Relaxed structures from a DFT study of an O vacancy near the interface of amorphous Al2O3 on amorphous InGa3Zn2O8

They can include metastable forms and reference structures, such as a clean host or a free molecule. Learned potentials proposed many of the starting structures, and made any amorphous part.

A periodic cell (Al52Ga30In10O157Zn20, charge +1, net moment 1 μB), relaxed in r2SCAN:
269
Lattice="11 0 0 0 11 0 0 0 25.3497" pbc="T T T"
Ga 8.376 3.925 0.221
O 7.883 9.405 0.199
O 0.293 9.921 0.273
In 2.519 3.909 0.445
Zn 7.58 0.363 0.723
Zn 3.629 0.675 0.677
O 5.6 7.195 0.665
Ga 9.593 9.112 0.918
Ga 5.547 5.242 0.959
Ga 3.452 7.348 0.994
O 8.963 5.48 1.141
O 5.799 3.21 1.198
O 3.69 5.476 1.153
O 1.528 7.742 1.19
In 0 6.205 1.256
O 8.984 2.834 1.598
O 2.999 2.281 1.663
Zn 10.921 2.873 1.683
O 3.299 10.094 1.708
O 0.368 0.996 1.762
Zn 1.443 9.715 1.901
O 8.978 10.574 2.126
O 6.263 0.363 2.175
O 0.813 4.453 2.291
O 9.854 7.815 2.307
Ga 6.021 2.109 2.615
Zn 8.295 6.414 2.742
O 6.001 5.516 2.795
O 3.94 7.809 2.771
O 7.244 8.008 3.058
Ga 10.282 0.392 3.153
Zn 8.691 3.686 3.265
Ga 2.802 1.995 3.441
Ga 5.623 7.286 3.357
Ga 3.849 9.85 3.432
In 7.274 10.017 3.462
O 0.358 9.832 3.587
O 4.62 2.547 3.848
O 0.89 6.696 3.826
O 7.268 2.484 3.921
Zn 4.745 4.589 3.891
Ga 10.675 8.076 3.954
O 2.857 0.325 4.121
Ga 1.235 4.788 4.059
Zn 2.74 7.116 4.249
O 9.98 1.869 4.269
O 8.705 5.258 4.292
O 5.405 9.729 4.394
O 1.731 2.929 4.565
O 3.069 5.212 4.655
O 8.634 10.686 4.932
O 2.922 8.872 4.999
Zn 1.585 10.31 5.102
Ga 8.271 1.53 5.185
O 5.184 7.183 5.177
Ga 5.417 2.451 5.559
O 5.845 4.254 5.628
O 10.03 8.016 5.646
O 0.472 4.678 5.8
Zn 10.656 2.892 5.862
Ga 4.57 8.794 5.952
O 6.591 1.133 6.052
In 7.769 4.981 6.175
Zn 4.752 5.845 6.432
O 8.7 2.864 6.496
In 2.396 3.854 6.509
Zn 10.701 6.308 6.564
O 3.967 2.372 6.72
In 9.097 9.584 6.706
O 0.575 10.279 6.7
O 4.456 10.394 6.971
O 7.059 9.165 7.209
Ga 6.237 10.792 7.285
O 0.909 2.429 7.441
O 9.133 5.752 7.48
O 1.287 7.002 7.47
Zn 1.616 0.612 7.588
O 3.591 5.045 7.748
O 6.276 5.962 7.688
O 4.176 7.971 7.752
Ga 0.817 8.703 7.755
O 8.887 0.268 8.097
Ga 4.389 1.857 8.431
In 7.994 2.192 8.469
O 10.086 8.828 8.5
Ga 3.809 9.7 8.649
O 6.081 1.103 8.651
Zn 2.814 6.639 8.72
In 6.139 7.799 8.748
O 3.077 0.682 8.885
O 2.003 9.41 8.921
Ga 5.403 4.785 8.953
Ga 0.334 2.675 9.209
O 7.085 3.951 9.154
Zn 8.724 5.071 9.199
O 4.465 3.234 9.633
O 9.623 3.213 9.563
O 5.386 9.613 9.642
Ga 9.549 10.911 9.816
O 0.168 0.906 9.926
O 1.541 3.934 9.856
Ga 9.435 7.906 9.939
O 4.72 6.193 10.003
O 7.684 7.435 10.055
Zn 1.782 10.914 10.28
Zn 6.258 0.152 10.471
O 9.845 6.186 10.504
O 8.147 0.956 10.598
O 1.919 6.856 10.611
Ga 3.054 3.347 10.778
O 9.784 9.46 11.039
In 0.591 5.342 11.188
O 2.847 9.758 11.337
O 2.463 1.769 11.544
In 9.076 2.564 11.641
Zn 7.875 6.251 11.69
Ga 4.416 6.175 11.822
Ga 2.089 8.216 11.851
O 5.316 0.794 12.03
O 10.974 3.464 12.149
O 3.646 4.444 12.176
O 8.072 4.367 12.198
Zn 3.55 0.18 12.41
O 6.071 6.775 12.4
Ga 0.974 1.602 12.7
O 10.186 1.109 12.947
O 3.463 7.421 12.871
Ga 9.82 9.122 12.89
O 8.454 7.851 13.016
O 0.569 8.349 13.07
O 0.576 5.682 13.321
Ga 6.67 8.207 13.388
O 1.85 0.107 13.465
Ga 6.272 1.097 13.536
Zn 3.567 3.239 13.694
O 7.796 2.167 13.761
O 6.775 10.155 13.805
Al 8.042 4.008 13.895
Al 0.242 4.075 13.902
O 1.534 2.806 14.012
Al 0.614 7.085 14.344
O 5.037 2.085 14.537
O 9.629 3.891 14.614
Al 3.722 7.52 14.643
O 9.599 10.013 14.552
Ga 9.562 1.011 14.712
O 7.498 5.518 14.729
O 4.178 5.769 15.008
O 5.751 7.652 14.976
O 3.423 9.333 15.016
Al 2.054 10.542 15.078
O 2.082 6.927 15.267
O 10.237 7.336 15.444
Al 7.41 10.024 15.447
Al 5.862 5.803 15.49
O 3.206 3.552 15.682
O 0.827 4.364 15.815
Al 2.582 5.255 15.841
Al 8.6 6.607 15.83
Al 1.564 2.576 15.869
O 8.226 0.454 16.003
O 2.391 1.005 16.018
O 10.695 1.95 15.965
O 0.777 9.716 16.021
Al 4.765 2.847 16.134
O 8.127 8.461 16.063
Al 10.084 9.044 16.076
Al 9.944 3.64 16.421
O 5.889 4.191 16.407
O 5.915 9.846 16.416
Al 4.215 9.528 16.59
O 9.07 5.225 16.888
Al 6.296 8.138 16.91
O 8.197 2.915 16.981
O 6.873 6.416 17.019
O 4.382 7.832 17.151
Al 7.407 4.463 17.331
Al 8.067 1.277 17.562
O 4.509 1.956 17.592
O 2.712 5.445 17.593
O 3.07 10.269 17.593
Al 1.339 9.71 17.742
O 1.706 2.654 17.783
Al 2.853 1.092 17.895
O 10.3 9.174 18.035
O 10.463 3.537 18.202
Al 3.077 7.099 18.164
O 1.579 8.044 18.202
O 6.672 0.602 18.37
Al 1.383 4.429 18.373
O 9.512 0.887 18.508
Al 0.077 1.868 18.524
O 0.269 5.795 18.534
O 6.921 8.513 18.526
O 1.064 0.277 18.551
Al 9.62 5.118 18.931
Al 10.934 7.489 18.931
O 7.63 4.885 19.044
Al 7.421 6.861 19.025
O 9.162 6.937 19.038
Al 5.298 1.581 19.194
Al 9.602 10.305 19.336
Al 6.497 10.06 19.474
O 3.558 1.009 19.631
O 4.821 9.402 19.661
O 3.597 6.851 19.801
O 6.129 2.944 20.102
O 2.014 4.315 20.085
O 6.074 6.467 20.107
O 0.621 1.95 20.233
O 8.122 10.125 20.221
Al 1.125 0.205 20.473
O 5.834 0.501 20.642
Al 6.243 4.725 20.55
O 0.351 7.542 20.648
O 2.246 9.808 20.573
O 9.915 4.769 20.651
Al 5.028 7.884 20.655
O 10.598 10.345 20.748
Al 3.92 10.549 20.678
Al 3.075 5.553 20.855
Al 1.424 3.083 21.256
O 4.488 4.61 21.372
Al 6.705 1.852 21.493
Al 0.174 5.883 21.547
Al 1.868 8.215 21.544
O 6.412 8.672 21.525
O 3.717 8.259 21.896
Al 7.764 9.634 21.901
O 8.386 2.386 21.961
O 7.314 4.913 22.021
O 1.927 6.302 21.953
Al 9.008 4.261 22.137
O 1.129 0.457 22.263
O 2.795 2.491 22.254
O 0.506 4.026 22.391
O 4.033 10.987 22.481
Al 10.759 10.223 22.593
Al 4.24 3.425 22.674
O 9.882 6.082 22.745
O 9.238 9.095 22.714
O 7.232 0.152 22.843
O 5.739 2.504 22.836
O 0.947 8.877 23.032
Al 2.596 0.865 23.056
O 5.111 6.418 23.337
Al 6.681 5.792 23.442
Al 8.574 1.42 23.469
Al 4.309 7.927 23.497
Al 5.495 10.84 23.521
Al 9.346 7.509 23.554
O 10.065 0.514 23.866
O 9.346 3.797 23.934
O 7.673 7.148 24.028
Al 0.112 3.993 24.08
O 5.493 9.167 24.11
O 4.119 3.516 24.428
O 2.976 8.028 24.634
O 2.178 0.57 24.701
Al 5.78 2.63 24.77
O 6.706 4.606 24.817
Al 1.15 8.413 24.784
O 5.198 0.896 24.894
O 7.606 1.954 24.863
O 0.988 5.197 24.995
O 10.368 7.726 24.982
O 0.582 2.616 25.079
Al 6.672 8.227 25.065
Al 0.472 0.772 25.24

A periodic cell (Al52Ga30In10O157Zn20, charge +2), relaxed in r2SCAN:
269
Lattice="11 0 0 0 11 0 0 0 25.3497" pbc="T T T"
Ga 8.381 3.898 0.23
O 7.881 9.398 0.223
O 0.298 9.916 0.296
In 2.531 3.896 0.441
Zn 7.551 0.342 0.717
Zn 3.631 0.673 0.672
O 5.628 7.193 0.736
Ga 9.594 9.104 0.926
Ga 5.554 5.231 0.955
Ga 3.449 7.33 0.996
O 5.799 3.192 1.208
O 3.697 5.463 1.172
O 8.961 5.453 1.174
In 10.991 6.196 1.248
O 1.528 7.726 1.203
O 8.973 2.82 1.637
O 3.001 2.28 1.679
Zn 10.911 2.883 1.688
O 3.285 10.123 1.744
O 0.382 1.006 1.762
Zn 1.445 9.674 1.917
O 6.254 0.343 2.184
O 8.969 10.553 2.166
O 0.792 4.461 2.318
O 9.849 7.803 2.316
Ga 5.991 2.084 2.616
Zn 8.296 6.425 2.742
O 5.997 5.483 2.802
O 3.923 7.816 2.771
Ga 10.308 0.38 3.121
O 7.236 7.992 3.111
Zn 8.607 3.716 3.251
Ga 5.606 7.259 3.313
Ga 2.768 1.984 3.449
Ga 3.827 9.878 3.463
In 7.258 9.999 3.47
O 0.345 9.814 3.6
O 4.597 2.527 3.859
O 7.226 2.454 3.95
Zn 4.702 4.572 3.858
O 0.874 6.702 3.879
Ga 10.644 8.07 3.975
Ga 1.218 4.801 4.078
O 2.807 0.332 4.164
Zn 2.731 7.123 4.237
O 9.983 1.784 4.295
O 8.678 5.258 4.306
O 5.385 9.787 4.428
O 1.702 2.926 4.58
O 3.057 5.209 4.672
O 2.893 8.881 5.002
O 8.519 10.658 5.035
O 5.159 7.194 5.148
Zn 1.539 10.303 5.136
Ga 8.273 1.514 5.173
Ga 5.422 2.469 5.551
O 5.824 4.27 5.61
O 9.96 7.989 5.654
Zn 10.675 2.866 5.824
O 0.463 4.666 5.824
Ga 4.548 8.792 5.936
O 6.622 1.232 6.205
In 7.722 5.015 6.17
Zn 4.694 5.85 6.386
O 8.733 2.856 6.462
In 2.365 3.824 6.521
Zn 10.653 6.286 6.563
O 3.97 2.397 6.716
O 0.445 10.252 6.692
In 9.028 9.55 6.754
O 4.412 10.396 6.96
O 6.993 9.162 7.248
Ga 6.178 10.79 7.291
O 0.854 2.405 7.476
O 9.104 5.691 7.496
O 1.238 6.987 7.472
Zn 1.445 0.547 7.686
O 3.565 5.039 7.741
O 6.219 5.972 7.654
O 4.097 7.961 7.718
Ga 0.728 8.672 7.756
O 8.713 0.237 8.328
In 7.902 2.201 8.322
Ga 4.313 1.869 8.43
O 9.999 8.742 8.475
Ga 3.702 9.679 8.596
O 6.002 1.088 8.696
Zn 2.763 6.631 8.701
In 6.066 7.763 8.76
O 3.018 0.68 8.862
Ga 5.317 4.777 8.901
O 1.891 9.474 8.884
O 7.004 3.923 9.046
Ga 0.254 2.667 9.24
Zn 8.667 5.016 9.21
O 9.491 3.084 9.589
O 4.391 3.238 9.643
O 5.243 9.531 9.629
O 0.089 0.875 9.911
O 1.478 3.919 9.855
Ga 9.368 7.862 9.939
O 4.714 6.22 9.967
Ga 9.441 10.923 10.004
O 7.624 7.379 10.063
Zn 1.767 10.983 10.33
Zn 5.976 0.098 10.383
O 9.825 6.139 10.461
O 1.889 6.882 10.596
Ga 2.985 3.333 10.814
O 9.774 9.401 11.044
O 7.993 0.714 11.081
In 0.591 5.377 11.229
O 2.834 9.775 11.31
O 2.443 1.708 11.502
In 9.138 2.583 11.723
Zn 7.91 6.144 11.689
Ga 4.423 6.2 11.785
Ga 2.095 8.232 11.848
O 5.349 0.724 12.097
O 10.958 3.546 12.109
O 3.548 4.527 12.12
O 8.075 4.297 12.222
O 6.095 6.636 12.448
Zn 3.604 0.112 12.476
Ga 7.013 0.594 12.807
Ga 1.08 1.562 12.779
O 3.489 7.458 12.843
O 10.3 1.09 12.889
Ga 9.838 9.078 12.903
O 8.557 7.726 12.958
O 0.59 8.342 13.062
O 0.525 5.684 13.382
O 1.955 0.076 13.511
Ga 6.807 7.986 13.48
O 7.944 1.909 13.682
O 6.937 9.935 13.711
Zn 4.095 3.796 13.83
Al 7.76 3.954 13.936
Al 0.103 4.056 13.889
O 1.384 2.814 14.05
O 5.971 3.973 14.139
Al 0.575 7.112 14.369
O 9.657 10.05 14.501
O 9.49 3.755 14.604
Al 3.719 7.509 14.632
Ga 9.554 1.067 14.671
O 7.653 5.63 14.85
O 4.046 5.725 14.874
O 5.756 7.496 14.991
O 3.438 9.296 15.04
Al 5.844 5.523 15.092
Al 2.098 10.53 15.135
O 2.048 6.966 15.295
Al 7.395 10.047 15.434
O 10.26 7.38 15.512
O 3.199 3.548 15.612
Al 2.404 5.253 15.707
Al 1.543 2.549 15.829
O 0.771 4.378 15.833
O 8.233 0.45 16.005
O 2.425 1.01 16.039
O 10.669 1.925 16.025
Al 8.647 6.634 15.979
O 8.162 8.532 16.023
O 0.791 9.728 16.035
Al 10.079 9.101 16.07
O 5.901 9.79 16.335
Al 9.869 3.61 16.425
Al 4.226 9.477 16.618
O 5.716 4.612 16.748
Al 6.333 8.08 16.883
O 8.084 2.988 16.968
Al 4.203 3.82 17.048
O 9.17 5.21 16.97
O 7.183 6.542 17.221
O 4.418 7.782 17.159
Al 7.399 4.613 17.387
Al 7.985 1.327 17.526
O 2.902 5.23 17.518
O 3.094 10.272 17.598
O 4.372 2.31 17.837
O 1.698 2.646 17.753
Al 1.354 9.681 17.755
Al 2.842 1.108 17.914
Al 3.134 7.027 18.144
O 10.354 9.178 18.057
O 10.468 3.511 18.225
O 1.644 7.991 18.159
O 6.555 0.667 18.319
Al 1.304 4.328 18.405
O 1.065 0.266 18.538
O 9.439 0.883 18.495
Al 0.029 1.82 18.493
O 0.35 5.783 18.529
O 6.944 8.628 18.497
Al 9.637 5.122 18.936
Al 10.992 7.482 18.93
Al 7.5 6.979 19.015
O 7.706 4.872 19.124
O 9.244 6.962 19.089
Al 5.265 1.653 19.27
Al 9.576 10.3 19.334
Al 6.487 10.145 19.425
O 3.549 0.954 19.652
O 4.859 9.398 19.706
O 3.637 6.781 19.774
O 6.149 2.986 20.15
O 2.049 4.271 20.075
O 6.147 6.515 20.09
O 0.626 1.94 20.203
O 8.093 10.137 20.232
Al 1.128 0.195 20.457
Al 6.348 4.772 20.539
O 0.401 7.54 20.645
O 2.236 9.776 20.569
O 5.865 0.543 20.656
O 9.974 4.776 20.656
Al 5.082 7.88 20.676
O 10.588 10.356 20.742
Al 3.904 10.509 20.696
Al 3.096 5.525 20.864
Al 1.428 3.051 21.258
O 4.53 4.639 21.398
Al 6.732 1.887 21.51
Al 0.195 5.89 21.545
Al 1.882 8.199 21.555
O 6.411 8.629 21.648
O 3.729 8.218 21.891
Al 7.76 9.628 21.91
O 8.415 2.389 21.989
O 7.362 4.932 22.046
O 1.944 6.271 21.957
O 1.147 0.456 22.247
O 2.824 2.487 22.248
Al 9.057 4.269 22.151
O 0.51 3.985 22.404
O 4.042 10.96 22.488
Al 10.768 10.22 22.583
Al 4.265 3.436 22.677
O 9.249 9.092 22.713
O 9.917 6.087 22.754
O 7.248 0.138 22.875
O 5.761 2.509 22.862
Al 2.612 0.863 23.049
O 0.958 8.874 23.038
O 5.129 6.413 23.429
Al 8.584 1.395 23.48
Al 6.705 5.787 23.464
Al 4.321 7.924 23.505
Al 5.508 10.822 23.53
Al 9.355 7.509 23.555
O 10.088 0.507 23.873
O 9.363 3.82 23.963
Al 0.128 3.988 24.091
O 7.696 7.136 24.066
O 5.479 9.164 24.163
O 4.127 3.508 24.436
O 2.979 8.021 24.643
O 2.186 0.568 24.695
Al 5.79 2.622 24.774
O 6.715 4.591 24.837
Al 1.153 8.409 24.789
O 5.213 0.885 24.905
O 7.628 1.948 24.881
O 1.004 5.193 25.007
O 10.372 7.724 24.992
O 0.592 2.616 25.101
Al 6.672 8.212 25.082
Al 0.483 0.768 25.24

A periodic cell (Al52Ga30In10O157Zn20, charge +1, net moment 1 μB), relaxed in r2SCAN:
269
Lattice="11 0 0 0 11 0 0 0 25.3497" pbc="T T T"
Ga 8.368 3.905 0.23
O 7.868 9.386 0.223
O 0.288 9.909 0.288
In 2.518 3.901 0.436
Zn 7.558 0.34 0.715
Zn 3.608 0.674 0.675
O 5.608 7.192 0.726
Ga 9.584 9.097 0.929
Ga 5.543 5.237 0.967
Ga 3.435 7.337 1.011
O 5.782 3.195 1.21
O 3.684 5.466 1.168
O 8.942 5.465 1.16
In 10.974 6.191 1.241
O 1.512 7.725 1.204
O 8.969 2.822 1.624
O 2.985 2.284 1.676
Zn 10.914 2.876 1.691
O 3.283 10.112 1.738
O 0.357 0.995 1.766
Zn 1.435 9.698 1.913
O 8.973 10.557 2.143
O 6.257 0.352 2.175
O 0.775 4.47 2.323
O 9.853 7.798 2.323
Ga 6.011 2.093 2.622
O 5.993 5.506 2.811
Zn 8.289 6.406 2.761
O 3.921 7.82 2.789
O 7.242 7.995 3.117
Ga 10.281 0.385 3.152
Zn 8.658 3.67 3.283
Ga 5.607 7.281 3.349
Ga 2.792 2 3.454
Ga 3.833 9.869 3.463
In 7.264 10.012 3.463
O 0.357 9.831 3.608
O 4.618 2.535 3.866
Zn 4.735 4.571 3.89
O 0.92 6.722 3.894
O 7.242 2.444 3.962
Ga 10.68 8.076 3.963
O 2.828 0.339 4.147
Ga 1.242 4.815 4.077
O 9.98 1.842 4.291
O 8.699 5.239 4.305
Zn 2.77 7.14 4.314
O 5.399 9.786 4.414
O 1.727 2.948 4.574
O 3.082 5.215 4.678
O 2.933 8.909 5.049
O 8.602 10.673 4.95
Zn 1.571 10.326 5.146
Ga 8.284 1.517 5.225
O 5.152 7.228 5.18
Ga 5.464 2.452 5.561
O 5.864 4.267 5.624
O 10 7.997 5.642
Zn 10.68 2.902 5.848
O 0.493 4.694 5.826
Ga 4.6 8.856 5.985
O 6.636 1.176 6.174
In 7.771 4.993 6.194
Zn 4.762 5.856 6.407
O 8.733 2.879 6.502
In 2.413 3.846 6.521
Zn 10.71 6.319 6.57
O 4.017 2.42 6.731
In 9.068 9.55 6.693
O 0.518 10.272 6.712
O 4.509 10.442 7.021
O 7.038 9.145 7.236
O 0.919 2.44 7.433
Ga 6.29 10.807 7.411
O 9.131 5.781 7.48
O 1.261 7.04 7.516
Zn 1.48 0.577 7.745
O 3.596 5.084 7.741
O 6.262 6.004 7.677
O 4.163 8.038 7.804
Ga 0.797 8.735 7.809
O 8.787 0.241 8.061
Ga 4.403 1.886 8.44
In 7.975 2.196 8.458
O 10.049 8.879 8.532
O 6.077 1.139 8.746
Zn 2.834 6.69 8.702
Ga 3.816 9.776 8.693
In 6.113 7.818 8.792
O 3.087 0.73 8.902
Ga 5.388 4.813 8.931
O 1.985 9.507 8.933
O 7.072 3.974 9.093
Ga 0.316 2.714 9.192
Zn 8.741 5.065 9.192
O 9.596 3.197 9.521
O 4.445 3.275 9.64
O 0.186 0.858 9.714
O 5.417 9.69 9.687
O 1.547 3.955 9.805
Ga 9.547 10.877 9.751
O 4.759 6.253 9.986
Ga 9.404 7.902 9.954
O 7.667 7.374 10.072
Zn 1.834 0.023 10.365
O 9.915 6.194 10.415
Zn 6.259 0.229 10.629
O 8.183 0.948 10.566
O 1.966 6.926 10.608
Ga 3.018 3.323 10.777
O 9.738 9.458 11.03
In 0.66 5.404 11.164
O 2.907 9.814 11.361
O 2.396 1.746 11.51
In 9.082 2.528 11.646
Zn 7.91 6.154 11.665
Ga 4.403 6.198 11.788
Ga 2.121 8.277 11.875
O 10.942 3.544 11.987
O 3.508 4.532 12.095
O 5.331 1.046 12.155
O 8.152 4.33 12.193
Zn 3.662 0.189 12.495
O 6.077 6.501 12.524
Ga 1.064 1.577 12.814
O 10.275 1.142 12.892
O 3.497 7.46 12.862
O 8.551 7.645 12.946
Ga 9.76 9.059 12.868
O 0.57 8.343 13.043
O 0.594 5.665 13.367
Ga 6.749 7.963 13.444
O 1.958 0.108 13.513
Ga 6.087 1.76 13.708
O 7.946 2.089 13.698
Al 0.046 4.05 13.691
O 6.785 9.76 13.654
Zn 3.909 3.79 13.822
Al 7.877 4.003 13.905
O 5.951 3.802 14.017
O 1.335 2.893 14.07
Al 0.569 7.108 14.347
O 9.616 10.03 14.461
Ga 9.458 1.031 14.62
O 9.571 3.909 14.606
Al 3.719 7.476 14.65
O 3.998 5.641 14.807
O 7.591 5.556 14.85
Al 5.793 5.467 15.024
O 5.695 7.396 15.017
O 3.383 9.264 15.042
Al 2.054 10.507 15.126
O 2.033 6.93 15.304
Al 7.288 9.999 15.299
O 10.23 7.346 15.475
O 3.159 3.508 15.636
Al 2.376 5.226 15.743
O 8.128 0.413 15.921
Al 1.475 2.529 15.857
O 2.36 0.987 16.038
O 10.6 1.921 15.957
Al 8.608 6.612 15.955
O 8.122 8.5 15.993
Al 10.012 9.074 16.026
O 0.734 9.703 16.016
O 0.812 4.342 16.142
O 5.855 9.751 16.325
Al 9.876 3.612 16.414
Al 4.182 9.457 16.611
O 5.699 4.543 16.659
Al 6.294 8.046 16.845
O 8.06 2.96 16.907
O 9.137 5.197 16.963
Al 4.182 3.796 17.053
O 7.141 6.505 17.206
O 4.366 7.761 17.152
Al 7.375 4.583 17.347
Al 7.945 1.288 17.46
O 2.937 5.223 17.525
O 3.039 10.244 17.59
Al 1.293 9.645 17.738
O 4.332 2.289 17.845
O 1.637 2.56 17.793
Al 2.794 1.072 17.919
O 10.307 9.136 18.048
Al 3.1 7.015 18.148
O 10.398 3.468 18.239
O 1.598 7.961 18.156
O 6.522 0.648 18.296
Al 1.22 4.308 18.268
O 9.393 0.839 18.45
Al 10.982 1.789 18.526
O 0.289 5.763 18.541
O 6.899 8.596 18.471
O 1.002 0.211 18.557
Al 9.585 5.092 18.942
Al 10.937 7.456 18.93
Al 7.45 6.955 18.992
O 7.655 4.823 19.097
O 9.188 6.931 19.107
Al 5.233 1.621 19.263
Al 9.539 10.268 19.318
Al 6.453 10.118 19.39
O 3.518 0.913 19.649
O 4.832 9.37 19.707
O 3.599 6.777 19.78
O 1.991 4.25 20.009
O 6.109 2.957 20.148
O 6.106 6.483 20.073
O 0.569 1.895 20.23
O 8.052 10.098 20.213
Al 1.084 0.151 20.464
Al 6.31 4.743 20.524
O 5.843 0.515 20.642
O 0.355 7.521 20.645
O 2.2 9.741 20.571
O 9.92 4.748 20.663
Al 5.047 7.849 20.677
O 10.535 10.329 20.744
Al 3.867 10.472 20.696
Al 3.042 5.484 20.818
Al 1.397 3.048 21.216
O 4.482 4.613 21.374
Al 6.697 1.859 21.504
Al 0.157 5.863 21.532
Al 1.851 8.164 21.55
O 6.384 8.58 21.652
O 1.913 6.242 21.931
O 3.699 8.21 21.895
Al 7.722 9.6 21.896
O 8.378 2.37 21.986
O 7.319 4.913 22.038
O 2.785 2.467 22.224
Al 9.01 4.245 22.15
O 1.117 0.404 22.255
O 0.497 3.975 22.388
O 4.014 10.948 22.484
Al 10.732 10.188 22.585
Al 4.228 3.416 22.661
O 9.21 9.073 22.713
O 9.892 6.07 22.756
O 7.216 0.119 22.862
O 5.727 2.492 22.853
Al 2.578 0.849 23.041
O 0.923 8.837 23.037
O 5.097 6.396 23.418
Al 8.553 1.375 23.474
Al 6.674 5.778 23.457
Al 4.3 7.913 23.504
Al 5.478 10.816 23.532
Al 9.332 7.492 23.556
O 10.055 0.489 23.873
O 9.341 3.806 23.954
Al 0.109 3.977 24.075
O 7.67 7.122 24.062
O 5.46 9.156 24.158
O 4.099 3.497 24.422
O 2.963 8.016 24.647
O 2.163 0.569 24.694
Al 5.766 2.619 24.771
O 6.694 4.584 24.833
Al 1.137 8.399 24.791
O 5.184 0.883 24.901
O 7.602 1.937 24.873
O 0.983 5.181 24.998
O 10.35 7.717 24.994
O 0.566 2.607 25.094
Al 6.657 8.207 25.079
Al 0.458 0.762 25.241
